Relaxed structures from a DFT study of interstitial H in amorphous In-Zn oxide (In:Zn = 2:1)

They can include metastable forms and reference structures, such as a clean host or a free molecule. Learned potentials proposed many of the starting structures, and made any amorphous part.

A periodic cell (HIn48O96Zn24, charge +1), relaxed in HSE06:
169
Lattice="13.0295 0 0 0 13.0295 0 0 0 13.0295" pbc="T T T"
O 0.446 11.744 0.039
In 8.976 6.263 0.121
O 0.308 2.168 0.15
O 10.941 5.318 0.329
O 9.455 2.617 0.354
O 6.832 6.221 0.529
O 0.386 6.695 0.644
In 7.715 1.558 0.802
In 2.233 2.168 0.846
Zn 1.759 5.263 0.8
O 10.13 7.945 0.775
O 8.097 9.709 0.891
O 3.249 6.582 1.001
In 12.331 10.316 0.958
O 4.33 1.878 1.124
O 5.372 10.22 1.145
Zn 2.079 11.811 1.101
In 12.45 0.543 1.151
In 6.485 8.309 1.238
In 1.767 8.219 1.437
Zn 4.826 12.991 1.378
O 6.845 12.674 1.548
In 6.962 4.458 1.638
In 10.668 3.709 1.687
In 11.674 6.83 1.784
O 1.546 0.495 1.96
O 2.287 3.909 2.013
O 11.505 11.879 1.972
O 8.904 5.05 2.166
O 12.76 8.799 2.254
O 2.33 10.197 2.262
Zn 9.23 8.997 2.436
O 11.528 1.976 2.465
O 6.812 2.469 2.497
Zn 4.787 2.797 2.76
O 5.343 4.76 2.902
In 3.917 6.4 2.925
O 11.745 5.045 2.953
O 7.796 7.76 2.965
O 5.122 8.101 3.029
In 4.415 10.249 3.005
O 4.276 12.371 3.105
O 8.909 0.481 3.296
O 2.091 7.39 3.412
O 10.507 7.69 3.432
In 7.503 11.855 3.424
Zn 10.331 12.045 3.412
Zn 2.701 0.405 3.574
O 9.17 10.53 3.777
Zn 2.303 3.811 3.926
In 9.034 6.22 3.933
O 3.393 2.216 3.995
O 6.201 10.439 4.247
Zn 1.824 10.515 4.164
In 10.678 1.72 4.313
In 12.096 8.669 4.339
In 7.482 1.809 4.376
O 9.081 3.051 4.606
In 6.561 8.279 4.62
O 3.638 5.483 4.779
O 1.663 12.436 4.844
In 12.231 4.869 4.944
O 3.564 10.136 4.971
O 11.134 12.853 5.01
In 5.599 4.883 5.098
O 0.188 10.189 5.111
O 7.235 6.178 5.153
O 6.994 12.942 5.248
O 1.266 4.518 5.343
In 1.845 6.592 5.322
Zn 12.893 12.281 5.269
O 5.927 2.862 5.36
O 12.766 6.94 5.365
Zn 5.259 11.675 5.542
O 10.259 5.657 5.621
Zn 4.245 1.848 5.668
O 11.617 3.026 5.675
Zn 9.267 10.003 5.749
O 7.888 8.719 6.125
O 10.988 9.163 6.122
O 4.19 0.037 6.27
H 0.015 2.348 6.369
In 9.664 3.706 6.516
Zn 2.512 12.145 6.566
O 5.284 7.952 6.747
O 0.844 2.036 6.812
In 3.643 9.252 6.827
In 10.998 7.219 6.921
O 9.488 1.167 7.13
O 2.496 7.383 7.144
Zn 10.69 12.62 7.096
O 5.452 5.263 7.214
O 9.154 11.325 7.223
In 7.768 12.981 7.23
O 7.802 4.13 7.27
In 12.87 10.014 7.316
O 12.572 12.15 7.295
O 3.823 2.684 7.432
In 7.455 6.167 7.381
Zn 6.629 9.294 7.43
O 1.981 10.343 7.401
In 1.947 3.744 7.495
O 5.194 10.709 7.498
In 5.963 3.28 7.781
O 0.238 5.119 7.791
O 6.339 1.261 7.953
O 9.299 6.83 8.038
O 12.495 8.084 8.105
Zn 4.246 0.788 8.157
In 4.248 6.581 8.252
O 10.338 3.862 8.433
O 2.431 12.878 8.432
In 0.57 0.728 8.467
Zn 1.029 6.759 8.496
Zn 10.019 1.944 8.822
O 2.905 5.112 8.882
In 12.259 3.842 9.026
O 7.146 9.546 9.241
O 11.925 1.649 9.255
Zn 2.008 10.961 9.258
O 7.502 12.306 9.278
In 9.022 10.71 9.365
O 1.208 2.93 9.522
In 5.55 11.268 9.542
O 6.803 6.392 9.571
O 0.153 10.389 9.612
O 4.226 7.954 9.812
O 10.611 12.084 9.803
O 6.108 3.132 9.904
O 4.876 0.268 10.01
O 10.08 9.004 9.996
In 6.851 1.192 10.135
In 9.314 6.851 10.065
In 12.217 8.561 10.235
O 0.963 7.355 10.347
O 8.964 1.877 10.421
O 3.464 10.977 10.454
O 0.932 0.157 10.639
In 2.705 4.003 10.64
In 6.309 8.238 10.64
O 11.292 6.731 10.758
Zn 2.601 8.085 10.901
In 6.687 4.733 11.014
In 3.06 0.067 11.073
O 11.701 3.742 11.088
In 12.379 11.724 11.079
In 12.805 1.904 11.239
In 9.559 0.076 11.335
O 8.735 5.077 11.354
O 5.951 10.508 11.447
Zn 9.751 3.388 11.55
O 3.138 2.171 11.747
O 4.57 4.771 11.655
O 8.245 7.768 11.653
O 8.863 11.143 11.699
In 12.539 5.591 11.912
O 1.385 4.726 12.017
O 7.467 0.396 12.094
O 11.685 9.844 12.083
O 11.438 0.386 12.174
In 9.607 9.286 12.213
In 4.123 10.147 12.434
Zn 4.835 2.872 12.498
O 5.283 8.105 12.454
O 2.405 9.007 12.595
Zn 4.601 6.356 12.693
O 6.677 3.325 12.863
In 7.14 11.339 12.935
O 3.619 12.239 12.967

A periodic cell (HIn48O96Zn24, charge +1), relaxed in r2SCAN:
169
Lattice="13.0295 0 0 0 13.0295 0 0 0 13.0295" pbc="T T T"
In 9.007 6.262 0.125
O 0.441 11.769 0.065
O 0.249 2.21 0.2
O 9.46 2.619 0.325
O 10.983 5.323 0.329
O 6.805 6.2 0.479
O 0.414 6.706 0.631
In 7.707 1.562 0.784
In 2.207 2.214 0.83
Zn 1.752 5.26 0.816
O 10.151 7.958 0.796
O 8.11 9.74 0.938
O 3.249 6.576 0.961
In 12.348 10.3 0.988
O 4.309 1.896 1.092
O 5.377 10.245 1.127
Zn 2.091 11.841 1.092
In 12.447 0.527 1.192
In 6.495 8.301 1.222
In 1.778 8.229 1.432
Zn 4.826 13.012 1.381
In 6.968 4.457 1.621
O 6.842 12.688 1.571
In 10.712 3.691 1.664
In 11.705 6.817 1.801
O 1.56 0.517 1.965
O 11.501 11.851 2.02
O 2.293 3.939 2.063
O 8.925 5.045 2.133
O 2.321 10.227 2.249
O 12.777 8.779 2.29
Zn 9.249 8.974 2.449
O 11.528 1.954 2.491
O 6.8 2.466 2.485
Zn 4.775 2.801 2.734
O 5.347 4.748 2.9
O 11.811 5.008 2.949
In 3.925 6.371 2.89
O 7.8 7.737 2.941
O 5.11 8.1 2.993
In 4.412 10.247 2.987
O 4.299 12.391 3.124
O 8.936 0.437 3.331
O 2.124 7.392 3.395
O 10.508 7.664 3.438
In 7.529 11.808 3.428
Zn 10.351 11.959 3.483
Zn 2.711 0.422 3.572
In 9.053 6.182 3.938
O 9.187 10.452 3.856
O 3.406 2.228 4.002
Zn 2.336 3.841 3.981
Zn 1.795 10.546 4.146
In 10.653 1.681 4.328
O 6.202 10.405 4.255
In 7.481 1.787 4.361
In 12.065 8.665 4.38
O 9.075 3.059 4.577
In 6.553 8.257 4.605
O 3.622 5.453 4.772
O 1.67 12.465 4.848
O 3.543 10.18 4.941
In 12.241 4.827 4.96
In 5.606 4.871 5.104
O 7.227 6.17 5.106
O 0.166 10.222 5.104
O 11.13 12.815 5.051
O 6.952 12.919 5.228
In 1.868 6.621 5.317
O 12.808 6.917 5.315
Zn 12.907 12.322 5.284
O 5.941 2.848 5.373
O 1.296 4.494 5.468
Zn 5.223 11.691 5.492
O 10.286 5.608 5.607
Zn 4.281 1.833 5.659
O 11.628 2.973 5.702
Zn 9.31 9.852 5.833
O 7.883 8.589 6.186
O 11.031 9.044 6.22
O 4.181 0.045 6.287
H 0.019 2.276 6.335
In 9.654 3.697 6.511
Zn 2.484 12.205 6.595
O 5.253 7.982 6.684
O 0.862 1.954 6.76
In 3.62 9.304 6.803
O 9.47 1.132 7.1
In 11.245 7.004 7.058
O 2.472 7.45 7.137
Zn 10.676 12.584 7.109
O 7.788 4.212 7.195
O 5.449 5.301 7.219
O 9.147 11.274 7.21
In 7.741 12.939 7.206
In 7.519 6.28 7.322
In 12.852 10.03 7.319
O 12.569 12.164 7.319
O 3.865 2.689 7.438
In 1.988 3.667 7.412
Zn 6.602 9.312 7.404
O 1.972 10.413 7.398
O 5.201 10.736 7.474
O 12.787 5.415 7.74
In 6.007 3.312 7.77
O 6.353 1.275 7.942
O 9.408 6.787 8.034
Zn 4.28 0.799 8.166
In 4.218 6.617 8.197
O 12.631 8.149 8.189
In 0.55 0.734 8.494
O 10.233 3.789 8.467
Zn 1.054 6.716 8.537
O 2.449 12.92 8.49
Zn 9.999 1.866 8.809
O 2.708 5.219 8.77
In 12.183 3.885 8.988
O 7.134 9.551 9.213
O 11.908 1.673 9.274
Zn 2.02 10.945 9.273
O 7.512 12.313 9.275
O 1.176 3.049 9.367
In 9.021 10.709 9.363
In 5.559 11.28 9.535
O 6.883 6.445 9.557
O 0.186 10.417 9.672
O 4.196 7.921 9.825
O 10.613 12.114 9.791
O 6.107 3.165 9.893
O 4.893 0.289 10.017
O 10.076 9.021 10.01
In 6.856 1.217 10.13
In 9.276 6.882 10.057
In 12.231 8.575 10.274
O 8.959 1.882 10.427
O 3.481 10.991 10.445
O 0.935 7.226 10.454
In 2.669 4.053 10.579
In 6.306 8.262 10.649
O 0.904 0.236 10.674
O 11.243 6.781 10.818
Zn 2.586 8.017 10.933
In 3.048 0.098 11.045
In 6.694 4.771 11.011
O 11.689 3.787 11.074
In 12.38 11.746 11.105
In 9.537 0.075 11.349
In 12.715 1.93 11.289
O 8.745 5.087 11.358
O 5.96 10.488 11.435
Zn 9.745 3.405 11.52
O 4.536 4.795 11.575
O 3.114 2.209 11.694
O 8.225 7.795 11.694
O 8.847 11.142 11.695
In 12.584 5.645 11.879
O 7.433 0.388 12.088
O 1.38 4.643 12.052
O 11.696 9.856 12.1
O 11.411 0.387 12.211
In 9.616 9.296 12.235
Zn 4.816 2.877 12.439
In 4.107 10.156 12.418
O 5.252 8.118 12.458
O 2.368 9.025 12.571
Zn 4.598 6.353 12.653
O 6.65 3.324 12.83
In 7.12 11.342 12.951
O 3.626 12.265 12.957

A periodic cell (HIn48O96Zn24, charge +1), relaxed in HSE06:
169
Lattice="13.0295 0 0 0 13.0295 0 0 0 13.0295" pbc="T T T"
In 8.999 6.272 0.118
O 0.436 11.758 0.064
O 0.279 2.18 0.169
O 9.436 2.636 0.345
O 10.961 5.325 0.333
O 6.846 6.222 0.521
O 0.4 6.705 0.643
In 7.689 1.576 0.772
In 2.21 2.199 0.842
Zn 1.743 5.258 0.819
O 10.138 7.955 0.788
O 8.092 9.722 0.924
O 3.254 6.56 0.981
In 12.34 10.308 0.988
O 4.305 1.904 1.089
O 5.363 10.226 1.134
Zn 2.085 11.832 1.098
In 12.449 0.534 1.181
In 6.492 8.303 1.232
In 1.775 8.219 1.439
Zn 4.822 13.012 1.371
In 6.978 4.466 1.632
O 6.843 12.681 1.561
In 10.681 3.709 1.678
In 11.69 6.822 1.792
O 1.55 0.515 1.963
O 11.513 11.865 2.011
O 2.261 3.918 2.059
O 8.921 5.045 2.172
O 12.772 8.788 2.278
O 2.324 10.209 2.253
Zn 9.237 8.981 2.447
O 11.513 1.966 2.463
O 6.809 2.467 2.482
Zn 4.783 2.806 2.733
O 5.358 4.756 2.902
O 11.809 5.017 2.939
In 3.942 6.385 2.901
O 7.799 7.752 2.969
O 5.123 8.102 3.012
In 4.411 10.253 2.991
O 4.273 12.381 3.096
O 8.921 0.436 3.327
O 2.134 7.382 3.397
O 10.514 7.665 3.425
In 7.521 11.822 3.433
Zn 10.337 11.982 3.454
Zn 2.703 0.421 3.574
O 9.176 10.475 3.839
In 9.047 6.21 3.946
O 3.415 2.224 4.005
Zn 2.341 3.833 3.981
O 6.197 10.421 4.248
Zn 1.804 10.531 4.152
In 10.676 1.692 4.31
In 7.49 1.785 4.353
In 12.072 8.643 4.375
O 9.089 3.02 4.6
In 6.557 8.273 4.613
O 3.636 5.453 4.764
O 1.668 12.451 4.846
In 12.244 4.84 4.941
O 3.552 10.166 4.949
O 11.142 12.834 5.02
In 5.613 4.878 5.11
O 7.227 6.179 5.129
O 0.165 10.197 5.103
O 6.969 12.928 5.239
In 1.875 6.606 5.31
O 12.82 6.906 5.305
Zn 12.904 12.29 5.275
O 5.958 2.86 5.356
O 1.302 4.497 5.478
Zn 5.24 11.674 5.524
O 10.286 5.613 5.597
Zn 4.311 1.827 5.653
O 11.641 2.991 5.667
Zn 9.305 9.853 5.829
O 7.856 8.624 6.185
O 11.021 9.021 6.187
O 4.191 0.04 6.283
H 0.011 2.302 6.342
In 9.67 3.702 6.499
Zn 2.496 12.194 6.584
O 5.233 7.978 6.713
O 0.84 1.974 6.78
In 3.615 9.295 6.806
O 9.477 1.113 7.118
In 11.232 7.007 7.056
O 2.469 7.436 7.122
Zn 10.67 12.575 7.061
O 7.802 4.192 7.194
O 5.46 5.29 7.228
O 9.146 11.271 7.221
In 7.754 12.944 7.214
In 7.523 6.239 7.344
In 12.863 10.025 7.305
O 12.559 12.145 7.307
O 3.881 2.686 7.428
In 2.01 3.651 7.418
Zn 6.585 9.297 7.436
O 1.973 10.398 7.4
O 5.184 10.727 7.498
In 6.023 3.302 7.771
O 12.743 5.449 7.767
O 6.365 1.273 7.945
O 9.4 6.782 8.041
Zn 4.277 0.796 8.161
In 4.21 6.606 8.191
O 12.595 8.178 8.178
O 10.265 3.765 8.436
In 0.537 0.719 8.482
Zn 1.033 6.738 8.521
O 2.427 12.925 8.463
Zn 10.014 1.86 8.816
O 2.726 5.198 8.763
In 12.194 3.888 8.991
O 7.126 9.553 9.24
O 11.928 1.667 9.279
Zn 2.009 10.972 9.269
O 7.501 12.304 9.271
O 1.174 3.076 9.359
In 9.02 10.714 9.37
In 5.553 11.278 9.549
O 6.892 6.431 9.561
O 0.181 10.426 9.688
O 4.21 7.891 9.826
O 10.606 12.098 9.829
O 6.146 3.154 9.886
O 4.887 0.288 10.011
O 10.074 9.031 10.013
In 6.863 1.202 10.125
In 9.293 6.889 10.059
In 12.227 8.589 10.267
O 8.969 1.862 10.433
O 0.936 7.278 10.418
O 3.475 11 10.448
In 2.653 4.063 10.582
In 6.311 8.242 10.645
O 0.914 0.229 10.664
O 11.253 6.796 10.826
Zn 2.586 8.037 10.922
In 6.701 4.761 10.997
In 3.053 0.102 11.056
O 11.696 3.779 11.07
In 12.381 11.744 11.115
In 12.714 1.915 11.278
In 9.539 0.067 11.362
O 8.74 5.09 11.36
O 5.948 10.509 11.45
Zn 9.739 3.401 11.531
O 4.546 4.805 11.561
O 3.109 2.22 11.689
O 8.239 7.79 11.674
O 8.845 11.145 11.72
In 12.558 5.64 11.892
O 1.375 4.697 12.032
O 7.437 0.397 12.09
O 11.682 9.861 12.112
O 11.412 0.389 12.211
In 9.612 9.295 12.228
Zn 4.803 2.904 12.445
In 4.113 10.161 12.424
O 5.281 8.107 12.452
O 2.407 9.004 12.591
Zn 4.582 6.361 12.652
O 6.641 3.349 12.847
In 7.123 11.336 12.955
O 3.613 12.263 12.953

A periodic cell (HIn48O96Zn24, charge -1), relaxed in r2SCAN:
169
Lattice="13.0295 0 0 0 13.0295 0 0 0 13.0295" pbc="T T T"
O 0.394 11.787 0.138
O 0.174 2.257 0.219
In 8.985 6.306 0.163
O 10.974 5.379 0.322
O 9.409 2.723 0.398
O 6.802 6.281 0.564
O 0.423 6.702 0.595
In 2.148 2.231 0.772
Zn 1.778 5.289 0.773
O 10.15 7.991 0.832
O 3.263 6.614 0.936
O 4.241 1.951 1.04
O 8.122 9.783 1.026
In 12.26 10.343 1.045
In 7.953 1.389 1.117
Zn 2.082 11.881 1.11
In 12.374 0.538 1.211
O 5.338 10.242 1.152
Zn 4.814 0.068 1.342
In 6.484 8.357 1.28
In 1.775 8.265 1.407
In 6.959 4.442 1.581
In 10.739 3.751 1.652
O 6.772 12.628 1.652
In 11.723 6.848 1.803
O 11.226 11.899 1.909
O 1.487 0.563 1.96
O 2.31 3.956 2.024
O 8.906 5.099 2.149
O 12.811 8.756 2.213
O 2.273 10.267 2.297
O 6.678 2.49 2.444
O 11.505 1.997 2.485
Zn 9.29 9.039 2.515
Zn 4.656 2.881 2.681
O 5.334 4.788 2.9
O 11.858 5.023 2.916
In 3.911 6.395 2.882
O 7.805 7.848 3.009
In 4.401 10.374 3
O 4.174 12.489 3.034
O 8.777 0.664 3.095
O 5.057 8.152 3.062
O 2.057 7.307 3.333
O 10.553 7.717 3.466
In 7.698 11.842 3.467
Zn 2.599 0.431 3.605
Zn 10.985 11.53 3.787
Zn 2.263 3.851 3.938
In 9.026 6.262 3.937
O 3.339 2.244 3.994
O 9.29 10.524 3.97
H 12.322 10.585 4.017
In 10.43 1.642 4.2
O 6.246 10.476 4.219
Zn 1.655 10.683 4.162
In 7.296 1.855 4.366
In 12.227 8.689 4.379
O 8.913 3.082 4.562
In 6.517 8.359 4.638
O 3.552 5.459 4.766
In 12.135 4.726 4.941
O 1.46 12.495 4.866
O 3.593 10.52 4.956
In 5.56 4.956 5.113
O 7.167 6.26 5.096
O 11.24 12.967 5.056
O 6.992 12.978 5.185
In 1.723 6.557 5.257
O 12.684 6.788 5.274
O 5.831 2.933 5.424
O 0.987 9.317 5.414
O 1.214 4.409 5.453
Zn 5.247 11.768 5.536
O 11.457 2.905 5.612
O 10.198 5.609 5.596
Zn 13.012 0.462 5.674
Zn 4.157 1.921 5.69
Zn 9.331 9.789 5.923
O 11.15 9.127 6.186
O 4.124 0.128 6.301
O 7.811 8.585 6.294
In 3.088 9.175 6.392
In 9.581 3.673 6.473
Zn 2.431 12.343 6.614
O 5.003 8.316 6.709
O 1.089 1.636 6.763
In 11.287 7.024 7.031
O 9.391 1.039 7.119
O 2.362 7.325 7.101
Zn 10.683 12.568 7.061
O 7.746 4.293 7.163
O 5.46 5.466 7.224
In 7.568 6.368 7.306
In 12.961 10.075 7.29
O 9.189 11.236 7.258
In 7.63 12.826 7.27
In 1.919 3.541 7.351
Zn 6.467 9.478 7.398
O 5.931 11.355 7.442
O 12.594 12.194 7.355
O 3.881 2.748 7.496
O 2.065 10.588 7.498
In 5.988 3.384 7.766
O 12.705 5.417 7.759
O 6.382 1.333 7.994
O 9.466 6.838 8.032
Zn 4.383 0.819 8.198
In 4.141 6.713 8.167
O 12.668 8.188 8.191
O 10.171 3.741 8.427
In 0.626 0.759 8.622
Zn 1.014 6.644 8.566
O 2.661 5.208 8.711
O 2.595 12.996 8.747
Zn 9.966 1.815 8.774
In 12.112 3.86 8.973
O 7.106 9.603 9.226
O 11.882 1.663 9.285
O 1.125 3.048 9.306
In 9.074 10.713 9.382
Zn 2.117 10.924 9.38
O 7.712 12.444 9.474
O 6.98 6.515 9.57
In 5.744 11.405 9.628
O 0.282 10.419 9.75
O 6.137 3.258 9.872
O 4.206 7.858 9.894
O 10.681 12.074 9.858
O 10.093 9.023 10.028
O 5.028 0.36 10.14
In 9.284 6.902 10.066
In 6.925 1.344 10.212
In 12.258 8.592 10.267
O 3.653 10.984 10.43
O 9.004 1.931 10.454
In 2.647 4.083 10.517
O 0.947 7.21 10.468
In 6.329 8.303 10.666
O 0.871 0.273 10.768
O 11.265 6.795 10.79
In 3.087 0.152 10.989
In 6.681 4.85 11.019
Zn 2.591 8.003 10.966
O 11.646 3.813 11.069
In 12.399 11.742 11.158
In 9.512 0.06 11.324
In 12.61 1.936 11.322
O 8.749 5.139 11.386
O 4.484 4.874 11.516
O 6.042 10.531 11.509
O 3.107 2.257 11.638
Zn 9.695 3.437 11.565
O 8.24 7.831 11.724
O 8.873 11.124 11.736
In 12.582 5.655 11.871
O 1.366 4.617 12.028
O 11.727 9.836 12.123
O 11.361 0.41 12.244
O 7.565 0.458 12.261
In 9.646 9.304 12.263
Zn 4.802 2.939 12.412
In 4.142 10.197 12.414
O 5.276 8.164 12.468
Zn 4.603 6.406 12.618
O 2.387 9.071 12.562
O 6.597 3.479 12.753
O 3.586 12.301 12.931
In 7.177 11.381 13.015

A periodic cell (HIn48O96Zn24, charge -1), relaxed in HSE06:
169
Lattice="13.0295 0 0 0 13.0295 0 0 0 13.0295" pbc="T T T"
In 8.994 6.317 0.143
O 0.394 11.784 0.136
O 0.207 2.226 0.195
O 10.956 5.378 0.325
O 9.373 2.748 0.421
O 6.896 6.318 0.62
O 0.407 6.699 0.598
In 2.158 2.21 0.784
Zn 1.751 5.276 0.775
O 10.148 7.992 0.82
O 3.249 6.595 0.946
O 4.246 1.953 1.029
O 8.111 9.764 1.014
In 12.269 10.348 1.042
Zn 2.083 11.873 1.111
In 12.381 0.546 1.207
In 7.982 1.363 1.15
O 5.322 10.204 1.163
Zn 4.816 0.061 1.333
In 6.491 8.348 1.283
In 1.772 8.253 1.413
In 6.981 4.454 1.582
In 10.702 3.772 1.673
O 6.779 12.604 1.659
In 11.713 6.854 1.792
O 11.262 11.905 1.912
O 1.484 0.558 1.961
O 2.281 3.933 2.014
O 8.916 5.083 2.197
O 12.814 8.76 2.199
O 2.278 10.25 2.295
O 6.704 2.49 2.439
O 11.476 2.004 2.458
Zn 9.288 9.045 2.508
Zn 4.68 2.881 2.669
O 5.349 4.79 2.889
O 11.865 5.031 2.901
In 3.93 6.397 2.875
O 7.819 7.865 3.038
In 4.4 10.363 3.003
O 4.154 12.464 3.007
O 8.78 0.651 3.101
O 5.078 8.135 3.077
O 2.08 7.3 3.334
O 10.565 7.715 3.449
In 7.684 11.844 3.484
Zn 2.605 0.429 3.602
Zn 10.965 11.542 3.781
Zn 2.28 3.838 3.935
In 9.024 6.285 3.936
O 3.362 2.237 3.989
O 9.273 10.536 3.968
H 12.298 10.559 4.013
In 10.448 1.65 4.195
O 6.238 10.477 4.225
Zn 1.666 10.671 4.16
In 7.302 1.85 4.364
In 12.223 8.677 4.375
O 8.921 3.036 4.596
In 6.532 8.367 4.634
O 3.565 5.448 4.742
In 12.138 4.747 4.919
O 1.472 12.485 4.864
O 3.597 10.485 4.957
O 11.244 12.98 5.05
In 5.564 4.96 5.113
O 7.161 6.266 5.101
In 1.733 6.536 5.241
O 6.998 12.984 5.19
O 12.7 6.783 5.272
O 5.85 2.946 5.409
O 0.967 9.328 5.415
O 1.223 4.404 5.458
O 11.457 2.941 5.58
O 10.199 5.626 5.58
Zn 5.25 11.75 5.558
Zn 13.024 0.431 5.68
Zn 4.193 1.913 5.682
Zn 9.316 9.777 5.935
O 11.133 9.101 6.167
O 4.128 0.121 6.3
O 7.777 8.587 6.307
In 3.073 9.169 6.403
In 9.592 3.704 6.461
Zn 2.437 12.341 6.615
O 1.085 1.623 6.776
O 4.965 8.323 6.773
In 11.28 7.031 7.032
O 9.388 0.999 7.148
O 2.356 7.312 7.074
Zn 10.676 12.548 7.053
O 7.753 4.3 7.159
O 5.458 5.464 7.224
In 1.939 3.521 7.342
In 7.561 6.361 7.309
In 12.964 10.072 7.261
O 9.18 11.218 7.277
In 7.63 12.82 7.281
Zn 6.443 9.476 7.428
O 12.59 12.172 7.356
O 3.898 2.749 7.48
O 2.06 10.584 7.497
O 5.938 11.365 7.466
In 6.006 3.385 7.764
O 12.657 5.448 7.792
O 6.391 1.338 7.992
O 9.458 6.831 8.031
Zn 4.391 0.82 8.195
In 4.129 6.705 8.166
O 12.643 8.223 8.181
O 10.193 3.713 8.397
Zn 0.997 6.656 8.548
In 0.629 0.764 8.629
O 2.657 5.198 8.694
Zn 9.975 1.805 8.78
O 2.594 13.005 8.758
In 12.112 3.858 8.973
O 11.897 1.663 9.295
O 1.121 3.065 9.276
O 7.087 9.614 9.256
In 9.073 10.723 9.395
Zn 2.113 10.951 9.376
O 7.705 12.441 9.486
O 6.976 6.514 9.57
In 5.747 11.409 9.653
O 0.294 10.424 9.793
O 6.179 3.257 9.862
O 4.2 7.826 9.902
O 10.676 12.073 9.891
O 10.095 9.037 10.019
O 5.037 0.365 10.144
In 9.295 6.909 10.059
In 6.937 1.339 10.199
In 12.253 8.611 10.256
O 0.934 7.249 10.434
O 3.658 10.987 10.431
O 9.007 1.913 10.463
In 2.619 4.093 10.507
In 6.333 8.289 10.664
O 0.871 0.276 10.763
O 11.26 6.825 10.813
Zn 2.566 8.04 10.941
In 3.095 0.161 10.989
In 6.679 4.858 11.002
O 11.647 3.809 11.064
In 12.401 11.745 11.168
In 9.514 0.055 11.344
In 12.597 1.926 11.323
O 8.746 5.148 11.372
O 4.463 4.891 11.468
O 6.035 10.552 11.536
O 3.097 2.27 11.626
Zn 9.678 3.436 11.575
O 8.258 7.835 11.693
O 8.878 11.121 11.752
In 12.554 5.659 11.874
O 1.349 4.664 11.999
O 11.715 9.85 12.135
In 9.65 9.3 12.249
O 11.359 0.417 12.253
O 7.594 0.458 12.295
Zn 4.782 2.974 12.407
In 4.151 10.2 12.42
Zn 4.501 6.437 12.548
O 5.303 8.139 12.46
O 2.426 9.049 12.582
O 6.558 3.564 12.752
O 3.581 12.299 12.921
In 7.192 11.373 13.023
